Relaxed surfaces of La3Mn2Sb3O14 (R-3m)

Miller indices refer to the conventional cell with roughly a = 7.6 Å, c = 18.0 Å. A slab's termination, or an adsorbate's site, needn't be the most stable one. Unless it was free, the lattice is the bulk crystal's, which may come from another functional.

A (10-11) slab (12 La, 8 Mn, 56 O and 12 Sb atoms), relaxed in r2SCAN+U with the first 36 atoms held:
88
Lattice="7.3715 0 0 0.3952 12.9879 0 0 0 26.5394" pbc="T T F"
La 0.198 2.086 11.44
Mn 3.883 2.086 11.44
La 2.139 5.333 11.44
Sb 5.825 5.333 11.44
Mn 0.395 8.58 11.44
La 4.081 8.58 11.44
Sb 2.337 11.827 11.44
La 6.023 11.827 11.44
O 2.26 3.056 12.136
O 6.144 9.55 12.136
O 4.348 6.216 12.346
O 0.86 12.71 12.346
O 5.72 3.661 12.57
O 7.248 6.217 12.57
O 2.232 10.155 12.57
O 3.76 12.711 12.57
O 4.402 1.776 14.041
O 7.302 1.988 13.97
O 2.099 5.615 13.97
O 0.914 8.27 14.041
O 3.814 8.482 13.97
O 5.983 12.109 13.97
La 2.139 3.129 14.515
Sb 5.825 3.129 14.515
Sb 0.395 6.376 14.515
Mn 4.081 6.376 14.515
Sb 2.337 9.623 14.515
La 6.023 9.623 14.515
Mn 0.593 12.87 14.515
Sb 4.279 12.87 14.515
O 7.248 4.482 14.99
O 3.76 10.976 14.99
O 2.179 0.643 15.061
O 4.348 4.27 15.061
O 6.063 7.137 15.061
O 0.86 10.764 15.061
O 5.634 3.515 7.823
O 2.135 9.994 7.812
O 4.197 6.022 7.942
O 0.715 12.512 7.949
O 7.378 6.066 8.028
O 3.897 12.563 8.014
Sb 1.951 0.9 8.208
Sb 5.829 7.401 8.208
La 5.589 0.966 8.324
La 2.096 7.459 8.326
Mn 0.139 4.168 8.504
Sb 3.963 4.171 8.541
Sb 0.474 10.658 8.543
Mn 4.021 10.661 8.501
O 2.108 4.735 8.836
O 5.995 11.226 8.831
O 0.307 2.216 8.927
O 3.535 2.289 8.938
O 4.186 8.698 8.934
O 7.411 8.773 8.95
O 1.93 0.446 10.225
O 5.796 6.937 10.237
O 4.373 4.395 10.427
O 0.894 10.866 10.424
O 5.499 1.054 10.64
O 7.306 4.445 10.565
O 2.014 7.544 10.649
O 3.816 10.931 10.565
O 4.475 0.061 16.404
O 5.829 2.57 16.374
O 3.77 6.48 16.353
O 0.854 6.655 16.366
O 2.421 9.018 16.423
O 0.023 0.031 16.721
O 2.068 3.193 16.901
O 5.953 9.866 16.97
La 2.18 0.935 17.633
Sb 5.931 1.012 17.619
La 4.216 4.188 17.627
Sb 2.305 7.264 17.573
La 0.868 10.605 17.592
Mn 4.739 11.205 17.581
La 6.048 7.355 17.657
Mn 0.619 4.073 17.842
O 6.382 5.042 18.101
O 2.979 11.639 18.079
O 2.001 5.391 18.329
O 4.358 1.889 18.424
O 7.417 2.117 18.438
O 0.845 8.291 18.428
O 6.039 12.184 18.544
O 3.89 7.558 18.622

A (10-11) slab (12 La, 8 Mn, 56 O and 12 Sb atoms), relaxed in r2SCAN+U with the first 36 atoms held:
88
Lattice="7.3715 0 0 0.3952 12.9879 0 0 0 26.5394" pbc="T T F"
La 0.198 2.086 11.44
Mn 3.883 2.086 11.44
La 2.139 5.333 11.44
Sb 5.825 5.333 11.44
Mn 0.395 8.58 11.44
La 4.081 8.58 11.44
Sb 2.337 11.827 11.44
La 6.023 11.827 11.44
O 2.26 3.056 12.136
O 6.144 9.55 12.136
O 4.348 6.216 12.346
O 0.86 12.71 12.346
O 5.72 3.661 12.57
O 7.248 6.217 12.57
O 2.232 10.155 12.57
O 3.76 12.711 12.57
O 4.402 1.776 14.041
O 7.302 1.988 13.97
O 2.099 5.615 13.97
O 0.914 8.27 14.041
O 3.814 8.482 13.97
O 5.983 12.109 13.97
La 2.139 3.129 14.515
Sb 5.825 3.129 14.515
Sb 0.395 6.376 14.515
Mn 4.081 6.376 14.515
Sb 2.337 9.623 14.515
La 6.023 9.623 14.515
Mn 0.593 12.87 14.515
Sb 4.279 12.87 14.515
O 7.248 4.482 14.99
O 3.76 10.976 14.99
O 2.179 0.643 15.061
O 4.348 4.27 15.061
O 6.063 7.137 15.061
O 0.86 10.764 15.061
O 2.07 9.931 7.773
O 5.696 3.577 7.869
O 4.141 6 7.901
O 0.757 12.488 7.93
O 3.951 12.629 7.962
O 7.368 6.002 8.08
Sb 1.986 0.871 8.161
Sb 5.803 7.412 8.217
La 5.622 0.961 8.315
La 2.072 7.457 8.331
Mn 0.142 4.166 8.535
Sb 3.975 4.184 8.545
Sb 0.464 10.644 8.549
Mn 4.014 10.654 8.481
O 3.581 2.303 8.808
O 2.091 4.689 8.861
O 4.17 8.62 8.931
O 6.024 11.266 8.865
O 0.299 2.298 8.958
O 7.362 8.76 8.999
O 1.946 0.454 10.205
O 5.768 6.911 10.23
O 4.364 4.379 10.433
O 0.91 10.855 10.425
O 5.49 1.064 10.633
O 7.311 4.45 10.575
O 3.814 10.927 10.564
O 2.01 7.54 10.657
O 4.475 0.061 16.404
O 5.829 2.57 16.374
O 3.769 6.48 16.35
O 0.854 6.655 16.366
O 2.421 9.018 16.423
O 0.022 0.031 16.72
O 2.069 3.192 16.901
O 5.952 9.864 16.972
La 2.18 0.935 17.633
Sb 5.93 1.012 17.62
La 4.216 4.188 17.627
Sb 2.305 7.265 17.573
La 0.867 10.606 17.591
Mn 4.739 11.204 17.58
La 6.049 7.355 17.657
Mn 0.619 4.073 17.842
O 6.383 5.041 18.102
O 2.979 11.639 18.079
O 2 5.39 18.328
O 4.357 1.89 18.423
O 7.417 2.116 18.438
O 0.844 8.292 18.428
O 6.038 12.183 18.544
O 3.89 7.554 18.622

A (01-12) slab (6 La, 4 Mn, 28 O and 6 Sb atoms, net moment 4 μB), relaxed in r2SCAN+U:
44
Lattice="7.3715 0 0 0 7.5665 0 0 0 26.1962" pbc="T T F"
Sb 2.094 5.882 8.115
La 5.802 1.502 8.21
O 1.948 4.018 8.566
O 3.66 1.312 9.149
O 5.508 3.41 9.127
O 0.405 1.455 9.324
O 0.626 6.271 9.349
O 3.571 6.04 9.384
Mn 3.526 3.413 9.911
O 5.826 7.559 9.979
La 0.11 3.904 10.317
Sb 3.929 0.013 10.56
Mn 0.228 0.115 10.556
O 2.077 0.087 11.328
O 2.152 3.737 11.588
O 4.308 1.543 11.821
O 7.253 1.532 11.826
O 7.293 6.139 11.839
O 4.314 6.227 11.948
O 5.882 3.868 12.348
La 2.116 1.897 13.119
Sb 5.796 1.971 13.078
La 2.162 5.68 13.077
Sb 5.854 5.754 13.118
O 5.768 0.085 13.848
O 7.336 2.444 14.248
O 4.357 2.356 14.358
O 4.397 5.315 14.37
O 7.342 5.326 14.376
O 2.127 7.52 14.608
O 2.202 3.87 14.869
Sb 0.349 3.796 15.637
Mn 4.051 3.898 15.641
La 4.168 0.121 15.879
O 5.824 3.775 16.217
Mn 0.752 7.196 16.286
O 0.707 2.256 16.812
O 3.653 2.488 16.847
O 3.873 5.238 16.872
O 0.619 5.095 17.047
O 6.142 7.193 17.069
O 2.33 0.235 17.63
La 5.848 5.285 17.987
Sb 2.185 2.099 18.081

A (11-20) slab (9 La, 6 Mn, 42 O and 9 Sb atoms), relaxed in r2SCAN+U with the first 22 atoms held:
66
Lattice="7.3715 0 0 -0.3952 10.5562 0 0 0 25.501" pbc="T T F"
Mn 0 0 11.603
La 3.686 0 11.603
O 1.623 1.194 11.603
O 5.535 1.938 11.603
O 1.784 4.342 11.603
Mn -0.198 5.278 11.603
Sb 3.488 5.278 11.603
O 5.192 6.214 11.603
O 1.441 8.618 11.603
O 5.353 9.362 11.603
O 4.007 4.015 13.092
O 2.969 6.541 13.092
O 6.907 3.884 13.273
O 0.07 6.672 13.273
La 1.744 2.639 13.495
Sb 5.43 2.639 13.495
Sb 1.546 7.917 13.495
La 5.232 7.917 13.495
O 3.953 1.394 13.716
O 3.023 9.162 13.716
O 6.853 1.263 13.898
O 0.124 9.293 13.898
Sb 0 0 7.782
O 5.396 3.482 7.883
La -0.198 5.278 7.939
O 1.58 7.074 7.883
O 1.989 0.688 8.014
O 1.972 4.277 8.035
O 5.004 6.279 8.035
O 4.987 9.868 8.014
Mn 3.686 0 8.218
Mn 3.488 5.278 8.323
O 6.964 1.332 9.234
O 0.012 9.224 9.234
O 4.035 1.409 9.512
O 2.941 9.148 9.512
La 1.78 2.606 9.631
Sb 5.512 2.706 9.65
Sb 1.464 7.85 9.65
La 5.196 7.951 9.631
O 7.013 3.896 9.982
O -0.036 6.66 9.982
O 4.013 4.055 10.079
O 2.963 6.502 10.079
O 5.362 3.403 15.336
O 1.614 7.153 15.336
Sb 0 0 15.4
Mn 3.686 0 15.433
O 1.718 0.959 15.42
O 5.258 9.597 15.42
La -0.198 5.278 15.5
O 1.852 3.995 15.602
O 5.124 6.561 15.602
Mn 3.488 5.278 16.154
O 6.864 1.274 16.85
O 0.112 9.282 16.85
O 4.055 1.315 17.071
Sb 5.413 2.666 17.125
Sb 1.563 7.89 17.125
O 2.921 9.241 17.071
La 1.838 2.517 17.292
La 5.139 8.04 17.292
O 6.957 3.735 17.585
O 0.02 6.821 17.585
O 3.963 3.862 17.666
O 3.013 6.694 17.666

A (21-31) slab (15 La, 10 Mn, 70 O and 15 Sb atoms), relaxed in r2SCAN+U with the first 42 atoms held:
110
Lattice="7.3715 0 0 3.0929 16.28 0 0 0 27.8411" pbc="T T F"
O 5.272 8.477 11.732
La 1.744 1.248 11.95
Sb 5.43 1.248 11.95
Mn 3.291 9.388 11.95
Sb 6.976 9.388 11.95
O 8.68 10.299 12.168
O 6.907 2.408 12.455
O 4.007 2.493 12.662
O 4.929 12.636 12.726
O 8.842 13.36 12.899
O 7.441 5.119 13.103
O 7.495 7.814 13.105
O 2.969 4.95 13.249
Sb 1.546 6.382 13.177
La 5.232 6.382 13.177
Mn 3.093 14.522 13.177
La 6.779 14.522 13.177
O 3.023 7.644 13.251
O 4.716 15.683 13.454
O 5.535 0.127 13.627
O 6.457 10.27 13.692
O 3.558 10.356 13.898
O 1.784 2.465 14.186
Sb 3.488 3.375 14.403
Mn 7.174 3.375 14.403
Sb 5.035 11.515 14.403
La 8.72 11.515 14.403
O 5.192 4.286 14.621
O 6.511 12.675 14.908
O 3.612 12.76 15.115
O 1.441 6.624 15.179
O 5.353 7.348 15.352
La 1.744 0.369 15.63
Sb 5.43 0.369 15.63
O 4.007 1.801 15.558
La 3.291 8.509 15.63
Mn 6.976 8.509 15.63
O 7.046 15.386 15.556
O 6.907 1.631 15.704
O 9.946 15.217 15.702
O 8.599 9.67 15.907
O 5.14 10.394 16.08
O 8.719 8.511 7.929
O 6.939 3.081 8.062
O 4.034 0.621 8.159
La 1.812 1.955 8.191
O 3.935 3.254 8.181
O 5.621 9.195 8.173
O 6.904 0.547 8.362
Sb 5.397 1.982 8.384
La 3.512 10.294 8.43
Mn 7.4 9.747 8.474
O 8.652 11.081 8.666
O 3.062 6.107 8.849
O 4.752 12.246 8.795
O 7.411 6.126 9.08
O 8.767 14.449 9.299
La 5.245 7.228 9.428
Sb 1.607 7.245 9.471
Mn 6.853 15.339 9.531
O 4.823 16.11 9.546
Sb 3.016 15.376 9.647
Mn 3.491 4.4 10.003
O 3.063 8.499 10.047
O 1.854 2.939 10.201
O 5.441 2.309 10.288
O 7.538 8.517 10.264
La 7.22 4.32 10.648
La 8.678 12.34 10.628
Sb 5.003 12.388 10.696
O 6.46 10.985 10.817
O 3.53 11.084 10.809
O 6.491 13.672 10.768
O 3.568 13.86 10.804
O 5.141 5.368 10.902
O 1.638 6.162 11.192
O 6.898 0.024 11.305
O 3.97 0.08 11.405
O 2.938 4.245 16.125
O 7.35 4.365 16.261
O 8.771 12.711 16.646
Mn 6.83 13.644 16.805
Sb 1.465 5.457 16.868
Sb 3.093 13.648 16.879
La 5.189 5.493 16.987
O 4.824 14.527 17.08
O 2.935 6.676 17.316
O 5.36 0.668 17.584
O 7.413 6.736 17.619
O 1.94 1.24 17.878
Mn 3.245 2.873 17.878
Sb 5.088 10.732 17.963
O 3.613 12.051 18.028
La 7.105 2.548 18.131
O 3.624 9.486 18.09
O 6.525 11.965 18.076
O 5.091 3.558 18.217
La 8.687 10.616 18.178
O 1.591 4.232 18.398
O 6.471 9.411 18.538
O 7.171 14.618 18.457
O 9.99 14.484 18.638
O 5.062 6.989 18.966
Mn 3.249 7.702 19.065
Sb 8.582 15.812 19.141
O 8.853 8.579 19.294
La 5.08 15.747 19.26
Sb 6.959 7.58 19.407
O 7.035 0.571 19.732
O 4.076 0.092 20.296
